Relaxed crystal structures

Zn3BeO4 (I-42m), relaxed in HSE06+D3:
{"group": "I-42m", "cell": {"a": 4.354, "c": 8.559}, "sites": [["Zn", "2a", 0, 0, 0], ["Zn", "4d", 0, 0.5, 0.25], ["Be", "2b", 0, 0, 0.5], ["O", "8i", 0.2191, 0.2191, 0.3885]]}

CuZn2GaSe4 (I-42m), relaxed in HSE06+D3:
{"group": "I-42m", "cell": {"a": 5.597, "c": 11.077}, "sites": [["Cu", "2a", 0, 0, 0], ["Zn", "4d", 0, 0.5, 0.25], ["Ga", "2b", 0, 0, 0.5], ["Se", "8i", 0.2505, 0.2505, 0.1227]]}

AgZn2GaSe4 (I-42m), relaxed in HSE06+D3:
{"group": "I-42m", "cell": {"a": 5.769, "c": 11.079}, "sites": [["Ag", "2a", 0, 0, 0], ["Zn", "4d", 0, 0.5, 0.25], ["Ga", "2b", 0, 0, 0.5], ["Se", "8i", 0.235, 0.235, 0.3711]]}

MgZn3Te4 (I-42m), relaxed in HSE06+D3:
{"group": "I-42m", "cell": {"a": 6.122, "c": 12.226}, "sites": [["Mg", "2a", 0, 0, 0], ["Zn", "2b", 0, 0, 0.5], ["Zn", "4d", 0, 0.5, 0.25], ["Te", "8i", 0.242, 0.242, 0.3717]]}
